Relaxed surfaces of Nb3Rh (P4/mmm)

Miller indices refer to the conventional cell with roughly a = 9.1 Å, c = 3.2 Å. A slab's termination, or an adsorbate's site, needn't be the most stable one. Unless it was free, the lattice is the bulk crystal's, which may come from another functional.

A (100) slab (24 Nb and 8 Rh atoms), relaxed in r2SCAN with the first 16 atoms held:
32
Lattice="3.3104 0 0 0 9.0401 0 0 0 30.7135" pbc="T T F"
Nb 0 0 11.91
Nb 1.655 2.188 11.91
Nb 0 4.52 11.91
Nb 1.655 6.852 11.91
Nb 0 2.236 14.194
Nb 1.655 4.52 14.242
Nb 0 6.804 14.194
Rh 1.655 0 14.283
Nb 0 0 16.43
Rh 1.655 2.147 16.43
Nb 0 4.52 16.43
Rh 1.655 6.893 16.43
Rh 1.655 0 18.577
Nb 1.655 4.52 18.619
Nb 0 2.236 18.667
Nb 0 6.804 18.667
Nb 0 0 7.295
Nb 0 4.52 7.425
Rh 1.655 2.106 7.555
Rh 1.655 6.934 7.555
Rh 1.655 0 9.516
Nb 0 2.2 9.605
Nb 1.655 4.52 9.561
Nb 0 6.84 9.605
Nb 0 0 20.976
Nb 1.655 2.244 20.954
Nb 0 4.52 20.953
Nb 1.655 6.796 20.954
Rh 1.655 0 23.034
Nb 0 2.259 23.2
Nb 0 6.781 23.2
Nb 1.655 4.52 23.3

A (221) slab (60 Nb and 20 Rh atoms), relaxed in r2SCAN with the first 16 atoms held:
80
Lattice="11.2053 0 0 3.912 10.5002 0 0 0 24.0927" pbc="T T F"
Nb 1.691 1.174 12.046
Nb 7.293 1.174 12.046
Nb 10.037 1.196 12.01
Nb 11.054 3.827 12.046
Nb 3.647 6.424 12.046
Nb 9.249 6.424 12.046
Rh 11.959 6.458 11.989
Nb 4.625 8.988 12.01
Nb 7.445 9.022 12.046
Rh 10.227 8.952 11.989
Nb 13.01 9.036 12.022
Nb 4.55 1.153 12.083
Nb 5.489 3.813 12.07
Nb 2.669 3.861 12.083
Rh 8.271 3.897 12.104
Rh 6.539 6.39 12.104
Nb 13.126 9.117 7.326
Nb 9.398 6.528 7.44
Nb 1.749 1.215 7.495
Nb 4.6 1.218 7.469
Nb 7.381 1.226 7.487
Nb 2.747 3.885 7.469
Nb 5.606 3.894 7.532
Nb 8.442 3.873 7.504
Nb 11.159 3.859 7.487
Nb 3.726 6.489 7.487
Nb 6.577 6.558 7.504
Nb 7.512 9.109 7.487
Rh 10.147 1.17 7.648
Rh 4.639 9.1 7.648
Rh 12.144 6.613 7.697
Rh 10.436 9.071 7.697
Rh 14.002 7.92 9.614
Rh 12.31 10.356 9.614
Nb 3.666 2.546 9.747
Nb 9.265 2.586 9.734
Nb 12.017 2.595 9.726
Nb 13.019 5.231 9.746
Rh 10.275 5.349 9.676
Nb 5.658 7.779 9.734
Rh 8.599 7.761 9.676
Nb 6.627 10.355 9.726
Nb 9.447 10.374 9.746
Nb 14.98 10.405 9.721
Nb 6.522 2.522 9.756
Nb 4.64 5.231 9.756
Nb 7.51 5.216 9.755
Nb 11.319 7.862 9.794
Nb 9.052 2.475 14.346
Nb 7.18 4.987 14.299
Nb 5.48 7.618 14.346
Nb 10.989 7.633 14.338
Nb 13.858 7.617 14.336
Nb 11.976 10.327 14.336
Nb 14.833 10.303 14.346
Nb 3.519 2.444 14.372
Nb 11.872 2.494 14.366
Rh 9.9 5.088 14.417
Nb 12.841 5.07 14.359
Rh 8.224 7.5 14.417
Nb 6.482 10.254 14.366
Nb 9.234 10.263 14.359
Rh 6.189 2.493 14.479
Rh 4.497 4.929 14.479
Rh 4.44 1.178 16.444
Rh 2.654 3.749 16.444
Rh 8.062 3.778 16.395
Rh 6.355 6.236 16.395
Nb 1.632 1.134 16.597
Nb 7.205 1.123 16.605
Nb 9.987 1.131 16.624
Nb 10.987 3.739 16.606
Nb 11.922 6.291 16.589
Nb 3.568 6.36 16.605
Nb 4.546 8.964 16.624
Nb 7.34 8.99 16.606
Nb 10.057 8.975 16.589
Nb 12.892 8.955 16.56
Nb 9.1 6.321 16.652
Nb 5.372 3.732 16.766

A (110) slab (24 Nb and 8 Rh atoms), relaxed in r2SCAN:
32
Lattice="3.3104 0 0 0 12.7846 0 0 0 27.6312" pbc="T T F"
Nb 0 0.051 7.563
Nb 0 9.543 7.729
Nb 1.655 1.683 8.932
Nb 1.655 11.203 9.049
Rh 1.655 4.913 9.236
Rh 1.655 8.081 9.176
Nb 0 6.389 10.429
Nb 0 3.2 10.524
Nb 0 9.535 10.739
Nb 0 12.752 10.692
Rh 1.655 4.845 12.081
Nb 1.655 1.59 12.224
Rh 1.655 7.871 12.18
Nb 1.655 11.118 12.369
Nb 0 3.152 13.732
Nb 0 6.355 13.704
Nb 0 9.544 13.899
Nb 0 12.747 13.927
Nb 1.655 4.726 15.263
Nb 1.655 7.983 15.407
Rh 1.655 1.478 15.451
Rh 1.655 11.238 15.55
Nb 0 3.143 16.892
Nb 0 6.36 16.939
Nb 0 9.592 17.107
Nb 0 12.782 17.202
Rh 1.655 11.305 18.395
Rh 1.655 1.689 18.456
Nb 1.655 4.81 18.582
Nb 1.655 8.075 18.699
Nb 0 3.15 19.902
Nb 0 6.443 20.068

A (211) slab (48 Nb and 16 Rh atoms), relaxed in r2SCAN with the first 24 atoms held:
64
Lattice="9.6271 0 0 -2.2766 10.9715 0 0 0 24.4575" pbc="T T F"
Rh 7.92 0.873 10.56
Nb 7.351 3.523 10.624
Nb 6.212 9.009 10.624
Rh 6.781 6.172 10.688
Nb 5.25 1.244 11.257
Rh 4.766 3.985 11.296
Nb 4.112 6.691 11.284
Nb 3.588 9.463 11.284
Nb 2.537 1.72 11.864
Nb 1.968 4.404 11.904
Nb 1.399 7.088 11.945
Nb 0.829 9.889 11.904
Nb -0.177 2.116 12.525
Rh -0.83 4.822 12.513
Nb -1.929 10.316 12.524
Nb -1.315 7.563 12.551
Rh 6.781 2.635 13.121
Nb 6.212 5.284 13.185
Rh 5.643 7.934 13.249
Nb 5.074 10.77 13.185
Nb 4.726 0.253 13.846
Nb 4.112 3.006 13.819
Nb 2.974 8.453 13.845
Rh 3.627 5.747 13.857
Rh 1.453 1.171 7.613
Nb 0.214 6.968 7.579
Nb -0.263 9.534 7.559
Nb 0.617 3.728 7.708
Nb 8.505 1.897 8.002
Nb 7.247 7.309 8.105
Rh 6.78 10.017 8.262
Rh 7.754 4.582 8.384
Nb 4.178 10.598 8.739
Nb 5.155 4.956 8.76
Nb 4.725 7.717 8.757
Rh 5.828 2.317 8.951
Nb 3.084 2.632 9.191
Nb 2.502 5.345 9.306
Nb 1.969 8.212 9.323
Nb 1.445 10.956 9.301
Nb 0.945 0.443 9.932
Nb -0.175 5.871 9.96
Nb -0.776 8.585 10.017
Rh 0.312 3.188 10.202
Nb 1.404 3.44 14.419
Nb 1.98 0.693 14.462
Nb 0.816 6.118 14.452
Nb 0.25 8.888 14.464
Nb 8.863 1.074 15.104
Rh 7.671 6.64 15.064
Nb 8.29 3.842 15.174
Nb 7.184 9.314 15.172
Rh 5.644 4.392 15.507
Rh 4.517 9.682 15.559
Nb 6.233 1.558 15.758
Nb 5.145 7.013 15.781
Rh 2.465 7.42 16.135
Nb 3.618 1.994 16.345
Nb 2.987 4.708 16.325
Nb 1.94 10.165 16.326
Nb 0.349 5.118 16.814
Nb -0.182 7.932 16.778
Nb 0.893 2.497 16.879
Nb -0.726 10.646 16.943
